Relaxed structures from a DFT study of one Bi atom on free-standing monolayer h-BN with a Stone-Wales defect

They can include metastable forms and reference structures, such as a clean host or a free molecule. Learned potentials proposed many of the starting structures, and made any amorphous part.

A slab (B36BiN36, net moment 1 μB), relaxed in r2SCAN+rVV10:
73
Lattice="14.9964 0 0 -7.4982 12.9873 0 0 0 14" pbc="T T F"
N 6.801 10.292 5.302
B 6.844 8.885 5.433
N 4.293 10.377 5.415
B 5.552 11.033 5.41
N 5.585 8.199 5.476
B 4.329 8.943 5.511
N 8.119 8.23 5.663
N 3.083 8.275 5.749
B 3.094 11.147 5.682
N 5.666 12.437 5.73
B 5.629 6.799 5.763
B 8.149 6.798 5.823
N 1.826 10.459 5.807
B 7.912 11.059 5.8
N 6.896 6.085 5.851
B 1.837 9.019 5.86
B 9.326 9.009 5.862
N 3.165 12.587 5.86
B 9.408 0.324 6.032
B 11.975 0.262 5.95
N 4.385 6.135 6.008
N 9.405 6.086 5.996
B 3.129 6.869 6.013
N -4.412 8.296 6.029
N -5.746 10.471 5.952
B 0.581 11.187 5.985
N 9.45 1.763 6.148
N 8.179 3.933 6.119
B 9.437 4.641 6.105
B 6.921 4.662 6.07
B 10.632 6.837 6.076
N 0.585 8.328 6.063
B -3.193 9.061 6.127
B -0.675 9.051 6.105
N -0.693 10.494 6.079
B 7.067 12.47 6.136
N 0.615 12.625 6.065
B 6.852 0.359 6.207
N 12.017 1.708 6.239
B 8.185 2.492 6.179
B 10.733 2.455 6.205
N 10.701 3.91 6.216
N -3.108 6.113 6.231
N -1.928 8.335 6.175
N -3.241 10.523 6.177
B -4.533 11.25 6.202
B -1.96 11.218 6.182
N 6.91 1.798 6.253
N 5.667 3.974 6.251
B 4.43 4.734 6.289
B 11.937 4.651 6.302
N 1.891 6.207 6.301
B -1.892 6.886 6.258
B 0.616 6.902 6.253
N -1.947 12.66 6.269
B 4.289 0.405 6.433
B 5.669 2.535 6.355
N -0.632 6.183 6.377
N -4.554 12.72 6.445
N 4.407 1.849 6.534
B 13.263 2.442 6.477
N -1.791 3.925 6.476
N 3.198 4.083 6.6
B -0.596 4.752 6.556
B 1.941 4.812 6.588
N 0.248 0.589 6.68
B 1.784 0.642 6.735
N -0.363 1.893 6.737
B 3.234 2.659 6.725
N 0.688 4.142 6.782
N 1.998 2.022 6.949
B 0.767 2.747 6.879
Bi 7.587 12.157 8.698

A slab (B36BiN36, net moment 1 μB), relaxed in r2SCAN+rVV10:
73
Lattice="14.9964 0 0 -7.4982 12.9873 0 0 0 14" pbc="T T F"
N 1.976 1.99 4.99
N 0.669 4.127 5.029
B 3.22 2.639 5.119
B 0.745 2.721 5.059
N 3.193 4.074 5.13
B 1.93 4.803 5.143
B -0.602 4.746 5.308
B 1.756 0.65 5.41
N 4.398 1.843 5.358
N -0.359 1.886 5.371
B 4.428 4.731 5.415
N -0.638 6.185 5.445
N 1.888 6.211 5.386
B 4.278 0.405 5.544
B 5.664 2.531 5.495
N -1.791 3.926 5.485
N 5.668 3.976 5.511
B 0.613 6.904 5.499
N 0.284 0.605 5.601
B 13.282 2.443 5.578
B 11.94 4.652 5.648
N 4.389 6.145 5.645
B -1.893 6.888 5.619
N -4.56 12.727 5.619
B 6.847 0.362 5.731
N 6.906 1.799 5.652
B 8.183 2.491 5.734
N 8.177 3.933 5.749
N 10.702 3.911 5.749
B 6.918 4.661 5.718
N -3.11 6.117 5.691
B 3.129 6.873 5.653
N -1.931 8.337 5.71
N 0.585 8.33 5.705
B -0.678 9.053 5.741
N -1.951 12.664 5.694
N 12.024 1.714 5.826
N 9.449 1.765 5.821
B 10.737 2.456 5.796
B 9.436 4.641 5.801
B 10.631 6.841 5.844
B -3.194 9.065 5.812
N -3.242 10.525 5.798
N -0.695 10.495 5.811
B -1.965 11.221 5.766
B 9.406 0.327 5.922
N 6.892 6.091 5.907
N 9.403 6.088 5.896
B 5.626 6.8 5.936
N -4.416 8.301 5.913
N 3.086 8.276 5.943
B 1.835 9.019 5.894
B 0.576 11.189 5.898
B -4.535 11.259 5.851
N 0.614 12.628 5.868
B 8.144 6.797 6.025
N 1.826 10.456 6.016
B 11.979 0.27 6.086
B 9.328 9.02 6.115
N -5.737 10.48 6.131
N 3.167 12.586 6.094
N 8.11 8.226 6.248
B 4.32 8.932 6.233
B 3.085 11.142 6.183
B 7.131 12.534 6.181
N 5.578 8.197 6.255
N 4.283 10.356 6.411
N 5.671 12.43 6.353
B 6.83 8.847 6.465
B 7.967 11.12 6.5
B 5.517 11.023 6.565
N 6.776 10.254 6.778
Bi 7.322 10.829 9.01

A slab (B36BiN36, net moment 1 μB), relaxed in r2SCAN+rVV10:
73
Lattice="14.9964 0 0 -7.4982 12.9873 0 0 0 14" pbc="T T F"
N 6.802 10.245 5.116
B 5.561 11.003 5.243
B 6.849 8.854 5.368
N 4.311 10.35 5.381
B 7.947 11.063 5.392
N 5.691 12.432 5.404
N 5.596 8.183 5.541
N 8.131 8.214 5.556
B 4.345 8.926 5.567
N -5.729 10.474 5.63
B 3.112 11.135 5.594
B 7.137 12.538 5.583
B 12.001 0.265 5.672
B 9.343 9.001 5.655
N 3.189 12.581 5.675
B 9.429 0.321 5.849
B 8.163 6.787 5.772
N -4.395 8.294 5.842
N 1.848 10.451 5.761
N 12.044 1.712 5.929
N 6.912 6.081 5.895
N 9.424 6.08 5.888
B 5.644 6.793 5.863
B 10.651 6.833 5.925
N 3.107 8.27 5.856
B 1.858 9.014 5.894
B -3.175 9.059 5.941
N -3.226 10.522 5.946
B 0.599 11.183 5.872
B -4.516 11.258 5.898
N 0.635 12.623 5.902
B 6.869 0.356 6.042
N 9.469 1.759 5.954
B 10.757 2.451 5.972
N 8.198 3.926 6.044
N 10.722 3.905 6.025
B 9.456 4.633 5.983
B -0.658 9.048 6.029
N -0.676 10.49 5.952
B -1.946 11.216 5.99
N 0.307 0.623 6.103
N 6.926 1.792 6.132
B 8.204 2.485 6.051
B 11.959 4.648 6.122
B 6.938 4.654 6.082
N -3.089 6.111 6.077
N -1.912 8.333 6.054
N 0.605 8.326 6.08
N -4.542 12.723 6.131
N -1.931 12.658 6.07
B 4.3 0.401 6.222
B 13.299 2.444 6.171
N 4.407 6.137 6.158
B -1.873 6.884 6.152
B 3.15 6.869 6.15
B 1.779 0.652 6.33
B 5.685 2.524 6.295
N -1.771 3.923 6.28
N 5.687 3.968 6.291
N -0.619 6.182 6.337
B 0.633 6.901 6.292
N 4.418 1.836 6.425
N -0.335 1.892 6.361
B 4.448 4.725 6.39
N 1.906 6.207 6.416
B -0.583 4.743 6.472
B 3.24 2.632 6.67
B 0.764 2.719 6.707
N 3.212 4.066 6.674
B 1.949 4.799 6.658
N 1.994 1.982 6.778
N 0.687 4.123 6.761
Bi 6.964 10.835 8.884

A slab (B36BiN36, net moment 1 μB), relaxed in r2SCAN+rVV10:
73
Lattice="14.9964 0 0 -7.4982 12.9873 0 0 0 14" pbc="T T F"
N 6.812 10.268 5.117
B 5.571 11.025 5.244
B 6.858 8.876 5.365
N 4.32 10.372 5.377
B 7.956 11.085 5.399
N 5.701 12.454 5.409
N 5.605 8.204 5.534
N 8.141 8.235 5.556
B 4.354 8.947 5.561
N -5.72 10.496 5.637
B 3.121 11.157 5.594
B 7.146 12.559 5.592
B 12.011 0.286 5.677
B 9.352 9.023 5.659
N 3.198 12.603 5.678
B 8.173 6.809 5.77
N -4.386 8.315 5.846
N 3.115 8.291 5.849
N 1.858 10.473 5.76
B 9.438 0.343 5.853
N 12.053 1.734 5.936
N 6.921 6.103 5.89
N 9.433 6.101 5.889
B 5.653 6.814 5.855
B 10.66 6.855 5.928
B 1.867 9.036 5.89
B -3.166 9.081 5.945
B 0.608 11.205 5.873
B -4.508 11.279 5.906
N 0.644 12.644 5.905
B 6.878 0.378 6.046
N 9.479 1.781 5.958
B 10.766 2.473 5.977
N 8.207 3.948 6.045
N 10.731 3.927 6.029
B 9.465 4.655 5.985
B -0.649 9.07 6.03
N -3.218 10.544 5.951
N -0.667 10.512 5.954
B -1.937 11.238 5.994
N 0.316 0.643 6.114
N 6.935 1.814 6.135
B 8.213 2.506 6.053
B 6.947 4.676 6.079
B 11.968 4.669 6.126
N -3.08 6.133 6.081
B 3.158 6.89 6.143
N 0.614 8.348 6.078
N -1.903 8.355 6.056
N -4.533 12.745 6.139
N -1.922 12.68 6.075
B 4.309 0.422 6.228
B 13.308 2.465 6.178
N 4.416 6.158 6.151
B -1.865 6.905 6.154
B 1.788 0.673 6.34
B 5.694 2.546 6.297
N -1.762 3.945 6.285
N 5.696 3.99 6.289
N -0.61 6.203 6.338
B 0.642 6.922 6.29
N -0.326 1.913 6.37
N 4.427 1.857 6.429
B 4.457 4.747 6.386
N 1.916 6.228 6.412
B -0.574 4.765 6.474
B 0.774 2.741 6.714
B 3.25 2.655 6.672
N 3.221 4.089 6.672
B 1.958 4.821 6.656
N 2.004 2.005 6.785
N 0.696 4.145 6.763
Bi 6.882 10.841 8.883

A slab (B36BiN36, net moment 1 μB), relaxed in r2SCAN+rVV10:
73
Lattice="14.9964 0 0 -7.4982 12.9873 0 0 0 14" pbc="T T F"
Bi 13.636 0.144 5.121
N 6.782 10.252 7.227
B 5.546 10.989 7.309
B 7.942 11.088 7.409
N 5.673 12.454 7.361
B 6.831 8.862 7.491
N 4.298 10.358 7.508
B 7.194 12.593 7.479
B 11.954 0.286 7.701
N 5.579 8.193 7.674
N 8.112 8.22 7.66
B 4.329 8.931 7.697
B 9.324 9.011 7.739
N -5.746 10.483 7.689
B 3.09 11.139 7.692
N 3.163 12.585 7.75
B 9.401 0.325 7.927
B 8.144 6.792 7.869
N -4.414 8.297 7.924
N 1.831 10.454 7.859
N 12.023 1.712 8.003
N 9.447 1.762 8.028
B 10.733 2.456 8.048
N 6.892 6.086 7.994
N 9.403 6.083 7.976
B 5.625 6.797 7.971
B 10.631 6.836 8.007
N 3.089 8.276 7.969
B 1.838 9.016 7.994
B -3.193 9.061 8.019
N -3.244 10.523 8.026
N -0.694 10.491 8.039
B 0.578 11.185 7.961
B -4.535 11.262 7.978
N 0.613 12.625 7.987
B 6.845 0.358 8.126
B 8.18 2.488 8.129
N 8.176 3.929 8.127
N 10.701 3.907 8.106
B 9.435 4.636 8.067
N -1.931 8.333 8.13
B -0.677 9.049 8.111
B -1.965 11.217 8.075
N 6.904 1.794 8.212
B 11.941 4.646 8.199
B 6.917 4.656 8.168
N -3.108 6.111 8.153
N 4.387 6.138 8.249
B -1.892 6.883 8.226
B 3.129 6.869 8.242
N 0.585 8.327 8.166
N -4.562 12.72 8.238
N -1.952 12.659 8.157
B 4.276 0.399 8.315
N 0.281 0.585 8.272
B 13.287 2.436 8.261
B 5.661 2.524 8.376
N -1.791 3.919 8.358
N 5.666 3.969 8.37
N -0.639 6.179 8.408
B 0.612 6.899 8.368
B 1.748 0.639 8.46
N 4.396 1.835 8.51
N -0.359 1.871 8.479
B -0.603 4.739 8.542
B 4.425 4.723 8.468
N 1.885 6.204 8.489
N 3.188 4.064 8.741
B 1.926 4.794 8.723
B 3.215 2.629 8.75
B 0.743 2.71 8.797
N 0.665 4.117 8.825
N 1.973 1.98 8.879

A slab (B36BiN36, net moment 1 μB), relaxed in r2SCAN+rVV10:
73
Lattice="14.9964 0 0 -7.4982 12.9873 0 0 0 14" pbc="T T F"
Bi 0.816 0.656 5.266
N 6.766 10.247 7.233
B 7.112 12.571 7.192
B 5.528 11 7.326
B 7.933 11.073 7.265
N 5.648 12.427 7.319
B 6.821 8.866 7.515
N 4.288 10.346 7.53
N -5.742 10.479 7.523
B 11.974 0.261 7.568
N 8.106 8.22 7.626
B 9.32 9.009 7.63
N 3.16 12.579 7.65
N 0.324 0.693 7.718
N 5.576 8.197 7.736
B 4.324 8.932 7.746
B 3.086 11.132 7.661
B 9.405 0.322 7.799
N 12.018 1.722 7.764
B 8.139 6.794 7.828
N -4.415 8.296 7.796
N 1.825 10.446 7.834
B -4.524 11.256 7.772
N 9.443 1.763 7.87
B 10.729 2.456 7.854
N 10.697 3.908 7.93
B 9.43 4.636 7.943
N 9.4 6.082 7.878
B 10.627 6.836 7.885
B -3.192 9.056 7.882
N -3.241 10.519 7.863
N -0.696 10.485 7.943
B -1.962 11.214 7.931
B 0.577 11.181 7.881
N 0.613 12.621 7.869
B 6.85 0.357 7.989
B 8.18 2.486 8
B 13.27 2.452 7.977
N 8.173 3.928 8.027
B 11.934 4.648 8.026
N -3.111 6.11 8.012
N 6.891 6.087 7.992
B 5.624 6.799 8.008
N -1.932 8.328 8.022
N 3.085 8.271 8.013
B -0.679 9.043 8.036
B 1.836 9.013 7.998
N -4.543 12.725 7.98
N -1.946 12.656 7.998
B 4.289 0.4 8.127
B 1.798 0.682 8.088
N 6.903 1.793 8.085
N -0.34 1.899 8.118
B 6.916 4.655 8.123
B -1.895 6.878 8.112
N 0.58 8.321 8.143
N -1.793 3.919 8.157
B 5.663 2.521 8.274
N 5.665 3.963 8.328
N 4.385 6.135 8.286
N -0.645 6.17 8.32
B 0.607 6.892 8.336
B 3.126 6.865 8.277
N 4.394 1.829 8.375
B -0.61 4.73 8.411
B 4.424 4.715 8.459
N 1.876 6.194 8.494
B 3.213 2.614 8.64
B 0.74 2.7 8.6
N 1.961 1.957 8.69
N 3.182 4.046 8.71
N 0.65 4.096 8.734
B 1.917 4.779 8.691

A slab (B36BiN36, net moment 1 μB), relaxed in r2SCAN+rVV10:
73
Lattice="14.9964 0 0 -7.4982 12.9873 0 0 0 14" pbc="T T F"
Bi -6.903 12.201 5.137
B 6.999 12.832 7.082
B 8.091 10.938 7.207
N 5.606 12.501 7.386
N 6.835 10.325 7.543
B 5.581 11.075 7.583
B 11.947 0.306 7.753
N -5.659 10.451 7.763
N 4.36 10.414 7.921
N 3.16 12.61 7.893
B 9.41 0.351 8.028
N 0.294 0.586 7.988
N 12.013 1.749 7.995
N 8.144 8.262 8.043
B 6.875 8.949 7.953
B 9.378 9.006 7.998
B -4.459 11.249 7.964
B 3.126 11.169 7.972
N 9.45 1.792 8.089
B 10.735 2.484 8.1
N -3.185 10.519 8.1
N 1.869 10.473 8.138
B -1.917 11.223 8.15
B 0.614 11.2 8.139
N 0.63 12.641 8.095
N -4.524 12.72 8.103
B 6.867 0.376 8.174
B 1.768 0.63 8.248
B 13.28 2.444 8.246
B 8.191 2.514 8.213
N 10.712 3.931 8.216
B 9.449 4.661 8.246
N 9.427 6.109 8.234
B 8.17 6.829 8.212
B 10.666 6.844 8.23
N -4.364 8.3 8.152
N 5.637 8.275 8.203
B 4.382 8.999 8.167
B -3.14 9.06 8.17
N -0.652 10.497 8.193
N -1.922 12.667 8.167
B 4.305 0.408 8.251
N 6.916 1.814 8.256
N 8.189 3.955 8.283
B 11.96 4.655 8.31
N -3.075 6.117 8.315
N 6.921 6.124 8.346
N -1.884 8.334 8.291
B 1.879 9.041 8.309
B -0.633 9.055 8.297
N -0.365 1.845 8.417
B 5.675 2.539 8.421
N -1.773 3.92 8.412
B 6.936 4.682 8.388
B -1.855 6.883 8.383
B 5.666 6.851 8.385
N 0.624 8.336 8.409
N 3.136 8.317 8.37
N 4.409 1.839 8.472
N 5.682 3.982 8.515
N -0.606 6.173 8.55
B -0.581 4.727 8.62
B 4.444 4.731 8.648
N 4.421 6.165 8.57
B 0.644 6.901 8.568
B 3.163 6.894 8.561
B 3.22 2.611 8.721
B 0.745 2.671 8.75
N 1.911 6.201 8.699
N 1.974 1.942 8.762
N 3.199 4.044 8.817
B 1.94 4.774 8.828
N 0.681 4.079 8.863

A slab (B36BiN36, net moment 1 μB), relaxed in r2SCAN+rVV10:
73
Lattice="14.9964 0 0 -7.4982 12.9873 0 0 0 14" pbc="T T F"
Bi -6.618 12.703 4.92
N 6.792 10.248 7.43
B 5.551 11.004 7.542
B 6.839 8.855 7.663
N 4.3 10.349 7.663
B 7.944 11.068 7.675
N 5.68 12.432 7.699
N 5.585 8.181 7.812
N 8.121 8.212 7.847
B 4.333 8.923 7.834
N -5.739 10.471 7.94
B 3.1 11.132 7.872
B 7.129 12.544 7.87
B 11.99 0.262 7.967
B 8.152 6.784 8.048
B 9.331 8.999 7.958
N 1.836 10.447 8.032
N 3.177 12.578 7.962
B 9.417 0.317 8.135
B 5.632 6.788 8.118
N -4.407 8.29 8.142
N 3.093 8.265 8.108
B 0.587 11.179 8.15
N 12.032 1.707 8.233
N 9.457 1.755 8.24
N 6.9 6.077 8.156
N 9.412 6.076 8.171
B 10.639 6.829 8.217
B 1.845 9.009 8.155
B -3.186 9.054 8.235
N -3.237 10.517 8.244
N -0.687 10.486 8.234
B -4.526 11.252 8.206
N 0.623 12.618 8.185
B 6.858 0.352 8.325
B 10.745 2.447 8.266
B 8.192 2.48 8.329
N 8.186 3.922 8.317
N 10.71 3.901 8.317
B 6.926 4.65 8.344
B 9.444 4.629 8.265
N -1.923 8.328 8.338
N 0.593 8.321 8.344
B -0.67 9.043 8.305
B -1.956 11.212 8.28
N 6.914 1.788 8.409
B 11.947 4.642 8.416
N -3.101 6.106 8.369
N 4.394 6.13 8.401
B -1.885 6.878 8.436
B 3.136 6.862 8.396
N -4.554 12.718 8.442
N -1.943 12.654 8.359
B 4.288 0.396 8.514
N 0.289 0.605 8.46
B 13.286 2.436 8.486
N 5.675 3.963 8.548
B 5.673 2.52 8.565
N -1.783 3.918 8.58
B 4.435 4.72 8.639
N -0.631 6.176 8.613
B 0.621 6.895 8.554
B 1.766 0.644 8.656
N 4.406 1.832 8.703
N -0.351 1.88 8.701
N 1.894 6.2 8.666
B -0.594 4.738 8.757
B 3.229 2.63 8.946
N 3.2 4.063 8.93
B 1.938 4.794 8.917
B 0.753 2.714 9.013
N 0.677 4.119 9.04
N 1.985 1.981 9.08

A slab (B36BiN36, net moment 1 μB), relaxed in r2SCAN+rVV10:
73
Lattice="14.9964 0 0 -7.4982 12.9873 0 0 0 14" pbc="T T F"
B 6.841 8.937 5.347
N 6.817 10.36 5.279
N 5.59 8.239 5.438
N 8.112 8.264 5.414
B 4.353 8.987 5.527
B 9.339 9.037 5.513
B 8.009 11.139 5.453
N 6.868 6.1 5.615
B 5.606 6.81 5.569
B 8.12 6.824 5.552
N -4.405 8.319 5.617
N 3.102 8.288 5.61
N 4.353 10.43 5.6
N -5.687 10.499 5.572
B 5.608 11.113 5.585
N 1.86 6.145 5.75
N 4.357 6.108 5.683
N 9.372 6.114 5.657
N -3.14 6.155 5.716
B 3.111 6.847 5.67
B -1.895 6.886 5.724
B 0.611 6.879 5.736
B 10.605 6.868 5.652
N -1.906 8.333 5.724
N 0.605 8.322 5.72
B 1.862 9.031 5.703
B -3.165 9.055 5.723
B 6.876 4.666 5.795
B 9.384 4.671 5.809
B 11.867 4.714 5.848
N -0.64 6.167 5.77
B -0.65 9.046 5.769
N 1.871 10.474 5.797
B 3.138 11.181 5.801
N 8.133 3.95 5.868
N 5.622 3.957 5.916
N 10.639 3.955 5.92
B -0.63 4.735 5.94
B 1.873 4.715 5.933
B 4.368 4.679 5.869
N -3.187 10.501 5.861
N -0.651 10.486 5.87
B -4.462 11.224 5.916
B -1.915 11.202 5.944
B 0.618 11.192 5.897
B 9.429 0.347 6.019
B 6.874 0.358 6.044
N 6.881 1.8 6.045
N 9.411 1.791 6.035
B 8.145 2.51 5.983
N -1.881 4.021 5.984
N 3.118 3.983 6.03
N 5.776 12.504 5.997
N 0.646 12.63 5.999
N 3.212 12.62 5.984
B 12.023 0.324 6.111
B 5.62 2.519 6.058
B 10.672 2.505 6.062
N 0.625 4.022 6.069
N -1.903 12.64 6.063
B 4.33 0.368 6.188
N 4.359 1.815 6.211
N 11.945 1.793 6.25
B 7.289 12.493 6.17
B 3.116 2.562 6.279
N -4.454 12.648 6.275
B 13.127 2.638 6.411
N 1.877 1.89 6.617
B 0.62 2.667 6.572
B 1.868 0.43 6.719
N -0.659 2.16 6.99
N -6.868 12.82 7.264
Bi -0.523 0.929 8.721

A slab (B36BiN36, net moment 1 μB), relaxed in r2SCAN+rVV10:
73
Lattice="14.9964 0 0 -7.4982 12.9873 0 0 0 14" pbc="T T F"
B 14.371 0.359 5.243
N -0.626 1.804 5.227
B 0.626 2.526 5.244
B 13.12 2.526 5.245
B 1.874 0.36 5.261
B 4.373 0.36 5.284
B 6.873 0.36 5.293
B 9.372 0.36 5.287
B 11.871 0.36 5.263
N 1.874 1.804 5.256
N 4.373 1.804 5.283
N 6.873 1.804 5.293
N 9.372 1.804 5.286
N 11.871 1.804 5.259
B 3.124 2.525 5.272
B 5.623 2.525 5.289
B 8.122 2.525 5.29
B 10.621 2.525 5.275
N -1.875 3.968 5.255
N 0.624 3.968 5.254
N 3.124 3.968 5.276
N 5.623 3.968 5.289
N 8.122 3.968 5.29
N 10.622 3.968 5.278
B -0.626 4.69 5.261
B 1.874 4.69 5.27
B 4.373 4.69 5.285
B 6.873 4.69 5.29
B 9.372 4.69 5.286
B 11.871 4.69 5.272
N -3.125 6.133 5.28
N -0.626 6.132 5.275
N 1.874 6.133 5.28
N 4.373 6.133 5.287
N 6.873 6.133 5.288
N 9.372 6.133 5.287
B -1.875 6.854 5.281
B 0.624 6.854 5.281
B 3.124 6.854 5.285
B 5.623 6.854 5.287
B 8.122 6.854 5.287
B 10.622 6.854 5.285
N -4.375 8.297 5.286
N -1.875 8.297 5.288
N 0.624 8.297 5.288
N 3.124 8.297 5.287
N 5.623 8.297 5.284
N 8.122 8.297 5.283
B -3.125 9.019 5.288
B -0.626 9.019 5.29
B 1.874 9.019 5.289
B 4.373 9.019 5.284
B 6.873 9.018 5.28
B 9.372 9.019 5.283
N -5.625 10.462 5.277
N -3.125 10.462 5.287
N -0.626 10.462 5.292
N 1.874 10.462 5.29
N 4.373 10.462 5.278
N 6.873 10.462 5.27
B -4.375 11.183 5.28
B -1.875 11.183 5.291
B 0.624 11.183 5.292
B 3.124 11.183 5.283
B 5.623 11.183 5.268
B 8.122 11.183 5.267
N -6.874 12.626 5.251
N -4.375 12.626 5.276
N -1.875 12.626 5.291
N 0.624 12.626 5.293
N 3.124 12.626 5.279
N 5.623 12.626 5.252
Bi -0.656 1.675 8.773

A slab (B36BiN36, net moment 1 μB), relaxed in r2SCAN+rVV10:
73
Lattice="14.9964 0 0 -7.4982 12.9873 0 0 0 14" pbc="T T F"
N 1.134 0.283 5.289
B -7.009 12.324 5.858
B 2.024 0.579 6.389
N -4.378 12.673 6.801
B 7.984 11.048 6.904
B -4.43 11.221 6.927
N -5.685 10.462 7.037
B 4.362 0.38 7.08
N 1.887 1.863 7.073
N 0.618 4.027 7.148
N -3.181 10.49 7.082
N 4.372 1.824 7.195
B 0.639 2.599 7.226
B 3.131 2.563 7.211
B -0.647 4.715 7.235
B 1.866 4.724 7.217
N -0.658 6.156 7.22
B -1.909 6.873 7.242
B 0.593 6.872 7.225
N -1.918 8.319 7.203
N 0.584 8.311 7.237
B -3.169 9.043 7.177
B -0.666 9.034 7.212
B 9.338 9.022 7.248
N -0.669 10.476 7.22
B -1.918 11.199 7.156
N -1.898 12.64 7.202
B 6.852 0.368 7.317
B 5.618 2.533 7.333
N -1.888 3.978 7.347
N 3.114 3.996 7.307
N -3.15 6.141 7.309
N 1.849 6.157 7.252
B 3.097 6.857 7.338
B 10.598 6.86 7.334
N -4.409 8.307 7.257
B 1.834 9.023 7.304
N 1.827 10.463 7.346
B 0.583 11.19 7.307
N 6.866 1.809 7.377
N 5.612 3.973 7.419
B 4.363 4.699 7.382
B 11.859 4.694 7.379
N 4.348 6.135 7.408
N 9.357 6.129 7.418
B 8.105 6.845 7.437
N 3.08 8.291 7.352
N 8.096 8.288 7.39
B 4.326 8.992 7.414
N 4.305 10.422 7.427
N 6.804 10.41 7.418
B 3.075 11.175 7.433
N 0.6 12.632 7.361
B 9.353 0.359 7.46
N 9.371 1.801 7.516
B 8.119 2.523 7.462
N 8.115 3.966 7.484
N 10.619 3.961 7.483
B 6.863 4.686 7.467
B 9.366 4.683 7.466
N 6.855 6.127 7.485
B 5.598 6.839 7.467
N 5.582 8.273 7.492
B 6.832 8.976 7.46
N 3.097 12.618 7.508
N -0.555 1.928 7.604
B 10.633 2.514 7.564
B 13.143 2.538 7.552
B 5.539 11.121 7.565
B 11.856 0.332 7.701
N 11.891 1.791 7.68
N 5.522 12.5 7.886
Bi 14.857 0.178 8.711

A slab (B36BiN36, net moment 1 μB), relaxed in r2SCAN+rVV10:
73
Lattice="14.9964 0 0 -7.4982 12.9873 0 0 0 14" pbc="T T F"
Bi 13.838 0.573 5.635
N 1.544 0.186 5.742
B -6.781 12.218 6.127
B 2.167 0.574 6.985
N -0.648 2.007 7.171
B 8.061 10.974 7.241
N 5.385 12.514 7.24
N 1.907 1.899 7.518
B 0.62 2.6 7.517
B 13.106 2.577 7.632
N 6.796 10.393 7.596
B 5.521 11.134 7.598
N -4.356 12.66 7.603
B 11.783 0.33 7.686
N 11.843 1.804 7.687
N -5.664 10.433 7.668
B -4.411 11.207 7.722
B 3.108 2.568 7.948
B 4.359 0.377 7.951
N 4.351 1.823 8.039
B 10.605 2.523 7.971
N -1.906 3.98 8.005
N 0.604 3.988 7.973
B 6.819 8.999 7.997
B 9.336 9.012 7.985
N 4.325 10.448 8.05
N -3.18 10.484 8.01
N 9.35 1.809 8.111
N 10.597 3.966 8.091
B -0.652 4.699 8.072
B 11.843 4.694 8.118
N -4.414 8.305 8.133
N 8.083 8.299 8.083
B -3.17 9.037 8.127
B -1.922 11.196 8.133
B 3.08 11.183 8.144
N -1.909 12.638 8.141
N 3.074 12.628 8.081
B 6.838 0.37 8.215
B 9.334 0.367 8.164
N 6.846 1.812 8.221
B 5.595 2.535 8.196
B 8.1 2.53 8.198
N 3.096 3.987 8.191
N 8.096 3.973 8.229
B 1.841 4.701 8.175
B 9.348 4.689 8.194
N -3.159 6.138 8.212
N -0.662 6.139 8.235
N 9.341 6.136 8.223
B -1.913 6.864 8.236
B 8.09 6.858 8.218
B 10.588 6.86 8.201
N -1.922 8.312 8.236
N 5.583 8.296 8.216
B 4.33 9.017 8.222
N 0.586 12.635 8.248
N 5.595 3.977 8.281
B 4.344 4.699 8.299
B 6.845 4.694 8.283
N 1.835 6.139 8.324
N 6.842 6.138 8.294
B 0.585 6.861 8.304
B 5.589 6.857 8.311
N 0.58 8.306 8.335
B -0.67 9.03 8.276
B 1.832 9.025 8.332
N -0.674 10.473 8.25
N 1.832 10.468 8.286
B 0.581 11.192 8.271
N 4.34 6.14 8.365
B 3.086 6.859 8.362
N 3.083 8.303 8.351

A slab (B36BiN36, net moment 1 μB), relaxed in r2SCAN+rVV10:
73
Lattice="14.9964 0 0 -7.4982 12.9873 0 0 0 14" pbc="T T F"
Bi 13.618 0.689 5.544
B -6.761 12.972 5.918
N -0.689 2.039 7.14
N -6.597 12.496 7.194
N 5.383 12.555 7.244
B 0.582 2.561 7.576
B 5.554 11.186 7.614
B 11.785 0.344 7.733
B 1.978 0.354 7.73
N 1.855 1.798 7.732
B 13.088 2.596 7.664
N 6.856 10.477 7.668
B 8.149 11.132 7.674
N 11.833 1.819 7.751
B 3.092 2.527 8.019
N 0.602 3.971 7.974
B 6.85 9.04 7.953
N 4.35 10.465 8.021
B 10.603 2.532 8.05
N -1.906 3.986 8.075
N 3.098 3.969 8.087
B -0.647 4.695 8.101
B 1.846 4.689 8.104
B 5.601 6.867 8.143
N 5.604 8.312 8.057
N 8.096 8.314 8.111
B 4.351 9.028 8.116
N -5.643 10.46 8.109
N 4.345 1.813 8.199
N 9.353 1.814 8.207
N 5.599 3.977 8.207
N 8.098 3.979 8.234
N 10.598 3.975 8.165
B 4.348 4.695 8.165
B 6.849 4.7 8.213
B 9.349 4.698 8.228
B 11.847 4.698 8.202
N 1.851 6.133 8.228
N 4.351 6.14 8.179
N 6.849 6.144 8.173
B 3.1 6.859 8.221
B 8.097 6.867 8.189
N 3.104 8.303 8.242
B 9.351 9.019 8.203
B -4.388 11.186 8.232
B 3.104 11.19 8.171
N -4.362 12.635 8.185
N 3.089 12.636 8.157
B 4.373 0.374 8.29
B 9.35 0.371 8.272
N 6.85 1.815 8.327
B 5.598 2.536 8.254
B 8.103 2.535 8.266
N -3.149 6.139 8.321
N -0.646 6.133 8.274
N 9.346 6.144 8.259
B -1.896 6.855 8.346
B 0.603 6.856 8.295
B 10.598 6.86 8.314
N -4.4 8.304 8.338
B 1.856 9.024 8.321
N 1.858 10.469 8.333
B 6.859 0.372 8.392
N -1.897 8.301 8.418
N 0.605 8.3 8.371
B -3.147 9.022 8.394
B -0.644 9.023 8.422
N -3.148 10.469 8.394
B -1.893 11.192 8.436
B 0.609 11.191 8.408
N -1.888 12.637 8.418
N 0.607 12.637 8.398
N -0.644 10.468 8.456
